Relaxed structures from a DFT study of an O vacancy holding one H in amorphous In-Zn oxide (In:Zn = 1:2)

They can include metastable forms and reference structures, such as a clean host or a free molecule. Learned potentials proposed many of the starting structures, and made any amorphous part.

A periodic cell (In24O84Zn48), relaxed in r2SCAN:
156
Lattice="12.5277 0 0 0 12.5277 0 0 0 12.5277" pbc="T T T"
Zn 10.685 7.68 0.026
Zn 0.166 5.436 0.076
In 5.23 1.053 0.208
O 2.232 6.92 0.295
O 10.614 11.76 0.287
Zn 4.163 7.654 0.429
Zn 9.953 2.278 0.473
O 5.46 3.283 0.502
O 9.34 6.42 0.527
O 6.917 8.203 0.655
O 1.16 12.202 0.793
O 7.234 1.087 0.914
O 11.46 9.13 0.918
In 2.888 2.907 1.144
O 8.847 3.78 1.081
Zn 5.2 5.224 1.289
O 7.792 10.823 1.298
Zn 12.018 0.177 1.485
In 0.977 9.707 1.624
O 3.087 10.42 1.707
In 7.058 3.102 1.897
Zn 12.258 3.343 1.914
Zn 10.353 10.527 1.914
O 3.967 1.149 1.999
O 11.015 1.705 1.965
O 0.134 5.38 2.024
O 3.558 4.623 2.187
Zn 8.81 5.526 2.2
Zn 7.823 8.968 2.169
Zn 2.512 12.321 2.171
O 1.302 2.262 2.304
O 4.203 7.375 2.344
O 6.789 5.397 2.422
In 2.144 6.284 2.378
In 7.664 12.521 2.648
O 12.179 10.999 2.684
O 1.694 8.331 3.048
Zn 3.597 9.082 3.085
O 9.46 9.282 3.149
O 8.253 2.021 3.342
Zn 5.757 6.827 3.4
O 9.574 12.137 3.358
O 5.908 12.165 3.632
O 9.897 5.869 3.738
O 6.626 8.566 3.687
O 5.775 2.972 3.768
In 4.579 1.222 4.031
In 10.287 1.632 3.96
Zn 4.192 4.239 4.001
Zn 10.33 7.824 3.973
O 11.921 3.221 4.127
In 12.064 5.404 4.098
O 1.955 12.472 4.104
O 1.681 5.485 4.285
Zn 5.958 10.409 4.327
In 1.157 1.985 4.393
Zn 9.327 10.703 4.593
In 12.477 11.331 4.655
O 3.192 2.744 4.798
O 11.969 7.452 4.883
Zn 1.159 8.322 4.924
O 4.257 9.666 4.879
O 4.618 5.919 4.962
In 7.518 2.954 5.063
O 11.74 0.653 5.219
Zn 7.6 8.571 5.348
O 7.594 10.591 5.533
O 1.245 10.119 5.618
In 2.994 11.207 5.59
O 9.561 2.709 5.719
O 7.516 4.962 5.666
O 9.283 7.834 5.711
O 4.104 0.409 5.933
Zn 2.664 5.785 5.871
O 10.772 10.585 5.867
In 9.386 5.748 6.007
O 11.337 5.125 6.148
Zn 11.559 3.169 6.236
O 0.959 2.348 6.531
In 5.948 6.028 6.525
O 1.704 7.333 6.563
O 6.998 1.771 6.66
O 6.446 8.044 6.818
In 3.003 2.54 6.92
Zn 12.303 6.836 6.88
Zn 4.761 9.002 6.921
Zn 10.185 9.046 6.926
Zn 11.092 12.259 6.943
Zn 5.499 0.614 7.227
O 2.92 4.663 7.456
O 3.431 10.284 7.486
In 7.918 11.306 7.484
Zn 9.148 1.974 7.55
O 9.439 0.078 7.817
Zn 6.413 3.188 7.997
Zn 2.378 8.279 8.048
O 4.732 2.272 8.061
O 11.095 2.43 8.057
O 8.933 6.374 8.134
O 11.482 8.351 8.129
O 0.219 11.867 8.081
O 8.747 9.566 8.244
O 6.032 5.075 8.309
O 4.221 7.553 8.283
O 6.113 11.724 8.355
Zn 7.693 7.898 8.451
O 2.497 1.044 8.616
In 0.421 1.501 8.568
O 12.262 5.793 8.553
Zn 1.501 5.098 8.847
Zn 4.148 5.468 8.848
Zn 12.153 10.049 8.812
In 2.252 11.343 8.832
O 8.118 2.983 8.93
Zn 11.427 4.048 9.065
Zn 8.321 4.908 9.28
O 1.419 9.316 9.331
O 0.796 3.409 9.517
In 10.766 6.892 9.56
In 3.879 2.035 9.978
O 2.458 6.405 9.984
Zn 4.868 8.036 10.011
O 6.771 8.088 10.147
Zn 9.2 9.893 10.148
O 10.149 4.926 10.198
O 10.994 10.778 10.236
Zn 6.107 12.008 10.236
O 4.14 4.091 10.303
Zn 7.834 1.956 10.506
O 0.059 1.075 10.745
O 5.956 1.438 10.65
O 2.894 11.747 10.683
Zn 10.896 0.144 10.898
O 9.543 8.081 10.861
O 7.793 11.033 10.941
O 7.553 5.015 11.095
In 1.422 7.917 11.061
Zn 5.777 4.372 11.308
O 9.332 1.248 11.439
Zn 0.363 2.974 11.354
O 12.124 6.874 11.397
Zn 1.687 0.361 11.635
Zn 3.031 5.315 11.567
O 4.426 9.003 11.617
In 7.75 7.019 11.688
O 3.239 1.661 11.937
Zn 11.837 10.311 11.909
Zn 9.67 4.705 12.044
O 5.22 11.6 12.022
O 4.895 6.037 12.092
O 1.228 9.723 12.068
In 6.437 9.95 12.226
Zn 3.296 10.566 12.161
O 1.691 4.099 12.334
Zn 8.613 12.111 12.428
O 11.47 3.678 12.517

A periodic cell (HIn24O83Zn48, charge +1), relaxed in r2SCAN:
156
Lattice="12.5277 0 0 0 12.5277 0 0 0 12.5277" pbc="T T T"
Zn 10.672 7.694 0.044
Zn 0.142 5.402 0.07
In 5.225 1.041 0.167
O 2.235 6.925 0.302
O 10.616 11.759 0.3
Zn 9.967 2.291 0.472
O 5.419 3.293 0.455
O 9.328 6.431 0.526
Zn 4.173 7.681 0.464
O 6.867 8.247 0.635
O 1.194 12.21 0.75
O 7.196 1.088 0.903
O 11.504 9.132 0.915
In 2.895 2.901 1.103
O 8.834 3.783 1.05
Zn 5.184 5.244 1.248
O 7.68 10.858 1.269
Zn 12.055 0.198 1.461
In 0.976 9.682 1.676
O 3.079 10.421 1.765
In 7.039 3.108 1.861
Zn 12.273 3.338 1.912
Zn 10.391 10.548 1.929
O 3.97 1.151 1.951
O 11.034 1.71 1.96
O 0.14 5.361 2.019
O 3.552 4.632 2.147
Zn 7.787 9.016 2.147
Zn 8.806 5.527 2.194
Zn 2.501 12.338 2.178
O 1.313 2.239 2.27
O 6.776 5.407 2.377
In 2.139 6.282 2.385
O 4.191 7.385 2.362
In 7.638 0.005 2.651
O 12.212 11.034 2.685
O 1.689 8.318 3.095
O 9.459 9.285 3.1
Zn 3.588 9.073 3.157
O 8.262 2.026 3.305
O 9.562 12.125 3.325
Zn 5.772 6.84 3.376
O 5.787 2.984 3.729
O 9.907 5.876 3.723
O 6.621 8.582 3.684
O 5.888 12.179 3.654
In 10.292 1.609 3.946
In 4.573 1.248 3.993
Zn 4.221 4.268 3.953
Zn 10.326 7.834 3.958
O 11.948 3.212 4.146
In 12.064 5.409 4.096
O 1.975 12.483 4.104
O 1.676 5.491 4.286
Zn 5.945 10.417 4.346
In 1.171 1.981 4.375
Zn 9.345 10.689 4.57
O 3.19 2.785 4.726
In 12.504 11.331 4.669
O 11.963 7.461 4.896
O 4.25 9.687 4.924
In 7.537 2.959 5.028
O 4.626 5.925 4.952
Zn 1.158 8.333 4.99
O 11.75 0.651 5.217
Zn 7.575 8.587 5.361
O 7.612 10.605 5.506
O 7.54 4.971 5.62
O 1.278 10.138 5.646
In 3.015 11.252 5.632
O 9.568 2.682 5.7
O 9.271 7.855 5.692
O 4.071 0.51 5.931
Zn 2.682 5.8 5.852
O 10.781 10.584 5.858
In 9.395 5.772 5.998
O 11.335 5.112 6.144
Zn 11.562 3.149 6.217
O 1.04 2.268 6.549
In 5.989 6.047 6.489
O 6.993 1.778 6.62
O 1.704 7.309 6.614
In 3.064 2.551 6.839
O 6.414 8.07 6.832
Zn 12.295 6.81 6.882
Zn 10.197 9.038 6.922
Zn 11.117 12.256 6.945
Zn 4.694 9.005 7.003
Zn 5.501 0.615 7.196
O 2.931 4.661 7.439
In 7.961 11.318 7.445
Zn 9.183 1.975 7.539
O 3.561 10.46 7.54
O 9.474 0.084 7.834
Zn 6.448 3.175 7.946
O 4.729 2.294 8.041
O 11.146 2.411 8.031
O 8.928 6.404 8.127
O 11.492 8.341 8.135
O 0.251 11.844 8.088
O 8.761 9.579 8.241
O 6.082 5.06 8.262
O 4.241 7.51 8.33
Zn 2.312 7.961 8.283
O 6.168 11.762 8.314
Zn 7.679 7.93 8.452
In 0.482 1.474 8.554
O 12.259 5.771 8.56
O 2.547 0.911 8.81
Zn 1.503 5.059 8.823
Zn 4.206 5.44 8.776
Zn 12.158 10.037 8.806
O 8.142 2.986 8.907
In 2.262 11.288 8.888
Zn 11.431 4.025 9.057
Zn 8.31 4.924 9.253
O 1.448 9.313 9.366
O 0.83 3.375 9.505
In 10.758 6.884 9.562
O 2.364 6.478 9.937
In 3.916 2.123 9.957
Zn 4.875 7.975 10.075
Zn 9.198 9.907 10.146
O 10.146 4.912 10.181
O 6.769 8.148 10.163
O 11.01 10.773 10.246
Zn 6.182 12.062 10.176
O 4.136 4.163 10.287
Zn 7.87 1.978 10.492
O 5.979 1.466 10.633
O 0.081 1.043 10.739
H 2.569 11.55 10.763
Zn 10.891 0.146 10.878
O 9.548 8.099 10.866
O 7.772 11.062 10.943
O 7.553 5.061 11.074
In 1.373 7.932 11.137
Zn 0.37 2.956 11.339
Zn 5.785 4.419 11.297
O 9.34 1.241 11.447
O 12.1 6.866 11.422
Zn 3.012 5.373 11.535
Zn 1.702 0.321 11.576
O 4.361 9.019 11.623
In 7.751 7.061 11.694
O 3.224 1.574 11.856
Zn 11.846 10.337 11.928
O 5.037 11.607 11.865
Zn 9.643 4.717 12.021
O 4.884 6.094 12.048
O 1.285 9.767 12.105
In 6.368 9.987 12.178
O 1.716 4.095 12.293
Zn 3.249 10.541 12.269
Zn 8.616 12.11 12.445
O 11.479 3.668 12.497

A periodic cell (HIn24O83Zn48, charge +1), relaxed in HSE06:
156
Lattice="12.5277 0 0 0 12.5277 0 0 0 12.5277" pbc="T T T"
Zn 10.678 7.692 0.029
Zn 0.159 5.397 0.087
In 5.226 1.057 0.172
O 2.21 6.915 0.311
O 10.617 11.761 0.31
Zn 9.973 2.3 0.484
O 5.448 3.298 0.453
O 9.326 6.437 0.516
Zn 4.141 7.664 0.455
O 6.913 8.272 0.614
O 1.206 12.236 0.725
O 7.184 1.094 0.917
O 11.498 9.125 0.923
O 8.825 3.785 1.036
In 2.881 2.892 1.113
Zn 5.179 5.223 1.252
O 7.681 10.878 1.29
Zn 12.064 0.196 1.451
In 0.967 9.662 1.682
O 3.051 10.42 1.777
In 7.048 3.107 1.856
Zn 12.28 3.336 1.925
Zn 10.403 10.548 1.942
O 3.972 1.159 1.957
O 11.044 1.711 1.97
O 0.147 5.353 2.036
O 3.541 4.62 2.144
Zn 8.806 5.524 2.182
Zn 7.795 9.032 2.158
Zn 2.488 12.346 2.176
O 1.32 2.24 2.287
O 6.77 5.408 2.38
In 2.139 6.274 2.392
O 4.177 7.386 2.36
In 7.645 0.025 2.654
O 12.229 11.033 2.681
O 1.676 8.306 3.09
O 9.466 9.293 3.113
Zn 3.568 9.07 3.16
O 8.277 2.039 3.295
O 9.553 12.137 3.336
Zn 5.771 6.857 3.354
O 5.803 2.974 3.72
O 9.921 5.875 3.71
O 6.619 8.595 3.681
O 5.909 12.194 3.653
In 10.3 1.597 3.942
Zn 4.242 4.261 3.938
In 4.588 1.25 3.987
Zn 10.322 7.825 3.958
In 12.072 5.406 4.105
O 1.965 12.491 4.107
O 11.972 3.207 4.164
O 1.674 5.512 4.29
In 1.187 1.976 4.385
Zn 5.945 10.435 4.353
Zn 9.346 10.697 4.579
O 3.205 2.788 4.724
In 12.508 11.346 4.657
O 11.958 7.449 4.905
O 4.246 9.702 4.921
In 7.551 2.948 5.018
O 4.637 5.913 4.95
Zn 1.141 8.338 4.99
O 11.754 0.649 5.212
Zn 7.565 8.597 5.366
O 7.612 10.606 5.519
O 7.573 4.956 5.599
O 1.282 10.154 5.607
In 3.011 11.258 5.629
O 9.565 2.641 5.688
O 9.26 7.853 5.688
Zn 2.695 5.835 5.845
O 4.08 0.494 5.899
O 10.796 10.585 5.852
In 9.405 5.783 5.984
O 11.323 5.102 6.133
Zn 11.544 3.134 6.2
In 6.026 6.021 6.448
O 6.96 1.799 6.597
O 1.087 2.231 6.56
O 1.706 7.327 6.621
In 3.078 2.609 6.818
O 6.393 8.038 6.813
Zn 12.295 6.813 6.878
Zn 10.195 9.04 6.915
Zn 11.124 12.252 6.946
Zn 4.665 8.988 6.995
Zn 5.487 0.613 7.186
O 2.921 4.683 7.434
Zn 9.186 1.965 7.537
O 3.542 10.473 7.536
In 7.954 11.311 7.452
O 9.462 0.073 7.809
Zn 6.429 3.16 7.942
O 4.693 2.28 8.038
O 11.166 2.395 8.012
O 8.929 6.383 8.106
O 11.477 8.341 8.141
O 0.253 11.846 8.106
O 6.059 5.047 8.211
O 8.75 9.577 8.232
Zn 2.296 7.95 8.31
O 6.182 11.784 8.319
O 4.227 7.541 8.365
Zn 7.681 7.91 8.424
O 12.25 5.773 8.546
In 0.504 1.474 8.558
Zn 1.492 5.059 8.826
Zn 4.21 5.458 8.761
Zn 12.152 10.032 8.831
O 2.532 0.88 8.916
O 8.131 2.975 8.899
In 2.253 11.276 8.896
Zn 11.431 4.019 9.034
Zn 8.317 4.912 9.252
O 1.436 9.313 9.388
O 0.814 3.377 9.5
In 10.758 6.871 9.551
O 2.337 6.479 9.949
In 3.924 2.127 9.966
Zn 4.901 8.025 10.085
O 6.79 8.118 10.136
Zn 9.185 9.894 10.142
O 10.149 4.907 10.168
Zn 6.176 12.055 10.189
O 4.144 4.165 10.266
O 10.998 10.769 10.264
Zn 7.871 1.973 10.491
O 5.976 1.464 10.635
O 0.072 1.053 10.735
O 9.562 8.085 10.847
H 2.575 11.51 10.772
Zn 10.892 0.147 10.881
O 7.76 11.044 10.962
O 7.546 5.091 11.058
In 1.355 7.921 11.151
Zn 0.359 2.96 11.336
Zn 5.783 4.438 11.3
O 12.099 6.853 11.421
Zn 1.716 0.348 11.55
O 9.336 1.239 11.457
Zn 3.008 5.36 11.526
In 7.769 7.08 11.679
O 4.388 9.035 11.655
O 3.243 1.595 11.867
Zn 11.845 10.344 11.947
O 5.045 11.622 11.892
Zn 9.652 4.733 12.017
O 4.858 6.079 12.064
O 1.273 9.743 12.124
In 6.365 10.021 12.235
O 1.719 4.08 12.296
Zn 3.239 10.536 12.286
Zn 8.621 12.104 12.445
O 11.477 3.674 12.502

A periodic cell (In24O84Zn48), relaxed in HSE06:
156
Lattice="12.5277 0 0 0 12.5277 0 0 0 12.5277" pbc="T T T"
Zn 10.677 7.686 0.031
Zn 0.16 5.413 0.089
In 5.225 1.078 0.199
O 2.207 6.925 0.298
O 10.61 11.762 0.305
Zn 4.125 7.662 0.435
Zn 9.949 2.285 0.491
O 5.467 3.309 0.488
O 9.333 6.424 0.523
O 6.961 8.238 0.639
O 1.171 12.252 0.78
O 7.205 1.107 0.935
O 11.454 9.125 0.941
In 2.876 2.915 1.124
O 8.829 3.786 1.064
Zn 5.18 5.233 1.267
O 7.768 10.855 1.325
Zn 12.026 0.183 1.478
In 0.965 9.693 1.652
O 3.054 10.42 1.712
In 7.051 3.114 1.886
Zn 12.255 3.344 1.931
Zn 10.369 10.539 1.943
O 3.968 1.17 1.987
O 11.019 1.706 1.975
O 0.138 5.383 2.036
O 3.542 4.627 2.167
Zn 8.802 5.529 2.194
Zn 7.824 8.997 2.187
Zn 2.508 12.333 2.167
O 1.316 2.288 2.303
O 4.181 7.379 2.344
O 6.771 5.411 2.4
In 2.135 6.285 2.385
In 7.656 0.024 2.658
O 12.2 11.012 2.691
O 1.673 8.32 3.065
Zn 3.568 9.086 3.097
O 9.468 9.292 3.161
O 8.271 2.044 3.32
Zn 5.752 6.851 3.376
O 9.554 12.149 3.365
O 5.796 2.975 3.75
O 9.915 5.879 3.722
O 6.627 8.578 3.692
O 5.918 12.192 3.653
In 4.588 1.247 4.01
In 10.297 1.616 3.958
Zn 4.211 4.241 3.97
Zn 10.333 7.827 3.983
O 11.941 3.217 4.128
In 12.069 5.407 4.103
O 1.961 12.497 4.104
O 1.674 5.502 4.283
Zn 5.954 10.429 4.347
In 1.184 2.003 4.382
Zn 9.34 10.712 4.603
In 12.505 11.347 4.655
O 3.204 2.765 4.788
O 11.972 7.448 4.907
O 4.245 9.695 4.855
In 7.543 2.942 5.043
O 4.627 5.907 4.959
Zn 1.163 8.328 4.973
O 11.739 0.641 5.215
Zn 7.576 8.591 5.373
O 7.602 10.599 5.542
O 7.561 4.953 5.611
O 1.28 10.146 5.593
In 3.021 11.236 5.584
O 9.57 2.67 5.702
O 9.263 7.835 5.71
O 4.101 0.46 5.907
Zn 2.67 5.774 5.865
O 10.798 10.573 5.859
In 9.402 5.762 5.991
O 11.328 5.104 6.131
Zn 11.568 3.142 6.217
O 0.987 2.318 6.518
In 6.007 6.01 6.462
O 6.994 1.771 6.62
O 1.712 7.306 6.606
O 6.393 8.027 6.81
In 3.021 2.503 6.901
Zn 12.294 6.821 6.878
Zn 10.191 9.04 6.924
Zn 11.116 12.239 6.945
Zn 4.674 8.968 7.002
Zn 5.494 0.609 7.214
Zn 9.17 1.954 7.538
O 2.906 4.635 7.451
O 3.55 10.441 7.473
In 7.932 11.302 7.484
O 9.452 0.059 7.802
O 11.122 2.402 8.038
Zn 6.438 3.151 7.967
O 4.735 2.274 8.058
O 8.932 6.358 8.11
O 11.47 8.339 8.144
O 0.241 11.852 8.102
O 6.063 5.043 8.226
O 8.74 9.561 8.234
Zn 2.305 7.928 8.297
O 4.235 7.512 8.364
Zn 7.689 7.884 8.42
O 6.173 11.78 8.368
O 12.239 5.772 8.542
O 2.509 1.051 8.634
In 0.446 1.487 8.567
Zn 1.479 5.047 8.828
Zn 4.201 5.406 8.769
Zn 12.169 10.027 8.842
In 2.267 11.288 8.823
O 8.133 2.966 8.918
Zn 11.407 4.025 9.051
Zn 8.31 4.901 9.272
O 1.431 9.28 9.35
O 0.768 3.392 9.518
In 10.758 6.87 9.554
O 2.333 6.463 9.946
In 3.889 2.057 9.965
Zn 4.912 8.013 10.081
O 6.803 8.064 10.128
Zn 9.189 9.881 10.142
O 10.138 4.916 10.188
O 4.128 4.121 10.271
O 10.988 10.768 10.251
Zn 6.119 12.019 10.251
Zn 7.842 1.954 10.501
O 0.051 1.073 10.737
O 5.956 1.457 10.654
O 2.866 11.712 10.675
O 9.56 8.072 10.849
Zn 10.89 0.143 10.889
O 7.786 11.015 10.968
O 7.532 5.058 11.075
In 1.349 7.93 11.125
Zn 5.762 4.404 11.306
Zn 0.349 2.965 11.356
O 12.094 6.854 11.416
O 9.326 1.239 11.456
Zn 3.003 5.346 11.515
Zn 1.693 0.365 11.606
In 7.775 7.047 11.679
O 4.455 9.025 11.657
O 3.251 1.682 11.915
Zn 11.815 10.328 11.942
Zn 9.668 4.72 12.041
O 5.215 11.627 12.029
O 4.848 6.059 12.068
O 1.2 9.73 12.104
Zn 3.284 10.569 12.169
O 1.695 4.105 12.308
In 6.426 9.991 12.28
Zn 8.617 12.101 12.439
O 11.464 3.677 12.524

A periodic cell (In24O84Zn48), relaxed in r2SCAN:
156
Lattice="12.5277 0 0 0 12.5277 0 0 0 12.5277" pbc="T T T"
Zn 10.669 7.693 0.038
Zn 0.135 5.417 0.069
In 5.223 1.075 0.198
O 2.236 6.939 0.283
O 10.607 11.77 0.291
Zn 4.159 7.681 0.436
Zn 9.943 2.279 0.474
O 5.45 3.31 0.488
O 9.335 6.419 0.524
O 6.923 8.213 0.655
O 1.161 12.226 0.792
O 7.221 1.103 0.918
O 11.45 9.137 0.93
In 2.878 2.93 1.119
O 8.843 3.788 1.077
Zn 5.191 5.256 1.254
O 7.781 10.836 1.308
Zn 12.019 0.192 1.481
In 0.968 9.724 1.638
O 3.08 10.427 1.695
In 7.049 3.12 1.89
Zn 12.242 3.35 1.917
Zn 10.349 10.546 1.926
O 3.963 1.171 1.983
O 11.007 1.71 1.965
O 0.128 5.391 2.016
O 3.552 4.647 2.159
Zn 8.806 5.537 2.2
Zn 7.824 8.976 2.176
Zn 2.518 12.333 2.161
O 1.299 2.284 2.285
O 4.195 7.385 2.341
O 6.778 5.416 2.394
In 2.133 6.302 2.37
In 7.65 0.007 2.654
O 12.177 11.019 2.69
O 1.683 8.342 3.062
Zn 3.586 9.095 3.086
O 9.461 9.29 3.152
O 8.254 2.033 3.333
Zn 5.754 6.841 3.391
O 9.562 12.142 3.357
O 5.896 12.177 3.645
O 9.903 5.886 3.73
O 6.629 8.57 3.692
O 5.779 2.993 3.753
In 4.577 1.249 4.012
In 10.285 1.628 3.96
Zn 4.195 4.259 3.971
Zn 10.34 7.841 3.983
O 11.92 3.227 4.118
In 12.063 5.416 4.092
O 1.965 12.487 4.094
O 1.677 5.495 4.272
Zn 5.951 10.414 4.337
In 1.161 1.999 4.375
Zn 9.332 10.708 4.596
In 12.499 11.335 4.661
O 3.185 2.774 4.768
O 11.979 7.464 4.897
O 4.244 9.679 4.855
O 4.616 5.924 4.956
Zn 1.178 8.334 4.965
In 7.523 2.956 5.055
O 11.741 0.652 5.216
Zn 7.586 8.585 5.365
O 7.596 10.602 5.53
O 7.526 4.974 5.625
O 1.274 10.138 5.631
In 3.023 11.235 5.583
O 9.565 2.71 5.716
O 9.274 7.843 5.712
O 4.088 0.481 5.927
Zn 2.665 5.767 5.857
O 10.784 10.578 5.861
In 9.39 5.756 5.999
O 11.337 5.122 6.137
Zn 11.569 3.165 6.229
O 0.968 2.341 6.518
In 5.968 6.034 6.502
O 7 1.754 6.635
O 1.71 7.302 6.593
O 6.412 8.057 6.822
In 3.02 2.498 6.89
Zn 12.296 6.825 6.879
Zn 10.192 9.046 6.928
Zn 11.11 12.245 6.943
Zn 4.7 8.986 6.995
Zn 5.49 0.605 7.225
O 2.922 4.64 7.445
Zn 9.169 1.968 7.543
O 3.575 10.436 7.473
In 7.931 11.315 7.479
O 9.461 0.075 7.818
O 11.11 2.42 8.048
Zn 6.438 3.156 7.974
O 4.74 2.282 8.061
O 8.929 6.377 8.125
O 11.483 8.342 8.135
O 0.233 11.848 8.081
O 8.748 9.567 8.238
O 6.08 5.049 8.273
O 4.251 7.488 8.326
Zn 2.323 7.939 8.268
Zn 7.688 7.904 8.438
O 6.155 11.769 8.372
O 2.506 1.034 8.606
In 0.434 1.482 8.559
O 12.252 5.774 8.55
Zn 1.493 5.052 8.82
Zn 4.197 5.401 8.792
Zn 12.171 10.034 8.817
In 2.275 11.291 8.816
O 8.135 2.975 8.919
Zn 11.416 4.031 9.068
Zn 8.302 4.91 9.265
O 1.442 9.283 9.323
O 0.793 3.39 9.515
In 10.757 6.882 9.559
O 2.361 6.466 9.931
In 3.868 2.042 9.963
Zn 4.891 7.987 10.061
O 6.788 8.09 10.143
Zn 9.196 9.894 10.144
O 10.135 4.917 10.192
O 10.993 10.776 10.23
Zn 6.115 12.026 10.246
O 4.117 4.115 10.289
Zn 7.833 1.963 10.501
O 0.049 1.071 10.739
O 5.951 1.465 10.651
O 2.879 11.736 10.675
Zn 10.883 0.145 10.881
O 9.546 8.085 10.86
O 7.797 11.036 10.95
O 7.541 5.023 11.085
In 1.366 7.943 11.111
Zn 5.764 4.383 11.296
O 9.326 1.25 11.438
Zn 0.359 2.963 11.353
O 12.094 6.868 11.412
Zn 3.008 5.36 11.523
Zn 1.677 0.355 11.618
O 4.437 9.02 11.624
In 7.755 7.027 11.686
O 3.228 1.672 11.92
Zn 11.81 10.326 11.92
Zn 9.653 4.704 12.035
O 4.878 6.074 12.045
O 5.219 11.619 12.018
O 1.202 9.757 12.079
In 6.436 9.966 12.237
Zn 3.301 10.582 12.161
O 1.686 4.126 12.302
Zn 8.61 12.117 12.435
O 11.463 3.672 12.512

A periodic cell (HIn24O83Zn48, net moment 1 μB), relaxed in r2SCAN:
156
Lattice="12.5277 0 0 0 12.5277 0 0 0 12.5277" pbc="T T T"
O 11.526 3.676 0.02
Zn 10.595 7.701 0.047
Zn 0.145 5.417 0.112
In 5.23 1.116 0.195
O 2.273 6.947 0.275
O 10.609 11.772 0.339
Zn 4.237 7.698 0.41
Zn 10.025 2.337 0.474
O 5.459 3.297 0.483
O 9.224 6.471 0.529
O 6.825 8.305 0.637
O 1.191 12.214 0.761
O 7.214 1.087 0.938
O 11.451 9.12 0.942
In 2.85 2.913 1.114
O 8.858 3.791 1.071
Zn 5.191 5.215 1.322
O 7.704 10.877 1.346
Zn 12.059 0.211 1.483
In 0.957 9.68 1.691
O 3.079 10.442 1.781
In 7.068 3.125 1.898
O 3.957 1.178 1.967
O 11.035 1.721 2.001
Zn 12.277 3.357 1.963
Zn 10.368 10.553 1.952
O 0.214 5.371 2.074
O 3.534 4.617 2.168
Zn 8.829 5.548 2.216
Zn 7.782 8.99 2.169
Zn 2.505 12.35 2.18
O 1.296 2.217 2.295
O 4.206 7.428 2.343
O 6.813 5.396 2.401
In 2.197 6.32 2.408
In 7.638 0.028 2.709
O 12.199 11.027 2.703
O 1.705 8.356 3.121
O 9.439 9.275 3.124
Zn 3.597 9.1 3.16
O 8.272 2.04 3.345
Zn 5.766 6.819 3.4
O 9.56 12.132 3.362
O 5.857 12.159 3.642
O 5.786 2.978 3.748
O 9.95 5.854 3.737
O 6.575 8.607 3.689
Zn 10.344 7.821 3.944
In 4.58 1.251 4
In 10.298 1.621 3.982
Zn 4.154 4.256 3.997
O 1.967 12.442 4.112
O 11.986 3.24 4.196
In 12.165 5.436 4.164
In 1.143 1.923 4.401
O 1.793 5.63 4.383
Zn 5.926 10.425 4.394
Zn 9.336 10.686 4.592
O 3.164 2.736 4.732
In 12.486 11.277 4.692
O 4.735 5.881 4.856
O 11.967 7.476 4.877
Zn 1.179 8.283 5.019
O 4.211 9.719 5.039
In 7.536 2.99 5.058
O 11.763 0.626 5.197
Zn 7.608 8.573 5.321
O 7.598 10.613 5.512
O 9.589 2.706 5.725
O 7.556 4.982 5.657
O 9.299 7.853 5.686
O 1.281 10.109 5.709
In 2.938 11.318 5.7
O 10.777 10.566 5.869
O 4.103 0.484 5.951
In 9.419 5.768 5.997
Zn 2.818 5.966 6.013
O 11.374 5.137 6.193
Zn 11.593 3.168 6.267
In 5.957 6.032 6.535
O 6.997 1.762 6.616
O 1.03 2.176 6.575
O 1.589 7.368 6.708
In 3.04 2.541 6.849
O 6.517 8.053 6.81
Zn 4.67 8.757 6.778
Zn 10.182 9.032 6.948
Zn 12.274 6.82 6.985
Zn 11.121 12.239 6.966
Zn 5.515 0.632 7.23
O 4.155 6.927 7.449
O 2.856 4.555 7.469
In 7.922 11.311 7.46
Zn 9.22 1.976 7.558
O 9.449 0.075 7.799
Zn 6.465 3.128 7.968
O 4.715 2.283 8.057
O 11.17 2.405 8.067
O 8.975 6.391 8.135
O 0.199 11.832 8.11
O 11.432 8.329 8.191
O 6.174 4.997 8.315
Zn 2.456 7.981 8.3
O 8.75 9.598 8.268
Zn 7.711 7.905 8.414
O 3.894 9.559 8.42
O 6.135 11.766 8.357
In 0.5 1.423 8.6
Zn 4.237 5.361 8.741
O 12.266 5.757 8.666
Zn 12.123 10.04 8.849
In 2.361 11.153 8.786
O 2.561 0.825 8.887
O 8.175 2.96 8.918
Zn 1.523 5.063 8.854
Zn 11.447 4.003 9.124
Zn 8.256 4.923 9.228
O 1.359 9.309 9.388
O 0.864 3.347 9.532
In 10.714 6.86 9.604
Zn 4.918 8.761 9.826
O 2.486 6.566 9.867
In 3.893 2.13 9.974
O 6.646 8.072 10.025
O 10.118 4.88 10.211
Zn 9.148 9.913 10.18
Zn 6.178 12.104 10.219
O 4.138 4.174 10.309
O 10.958 10.772 10.29
Zn 7.892 1.992 10.516
O 5.991 1.517 10.65
O 0.086 1.039 10.783
H 2.563 11.5 10.787
Zn 10.902 0.142 10.917
O 9.449 8.084 10.869
O 7.74 11.075 11.011
O 7.55 5.073 11.082
In 1.361 7.926 11.113
Zn 5.788 4.414 11.318
Zn 0.4 2.963 11.37
O 9.361 1.264 11.475
Zn 3.067 5.434 11.539
O 12.076 6.882 11.464
Zn 1.724 0.283 11.561
In 7.598 7.096 11.662
O 4.394 9.14 11.676
O 3.205 1.604 11.879
O 5.033 11.707 11.903
Zn 9.511 4.757 12.014
Zn 11.817 10.317 11.953
O 4.95 6.062 12.146
O 1.237 9.742 12.137
O 1.739 4.149 12.288
Zn 3.187 10.586 12.268
In 6.327 10.129 12.356
Zn 8.62 12.159 12.487
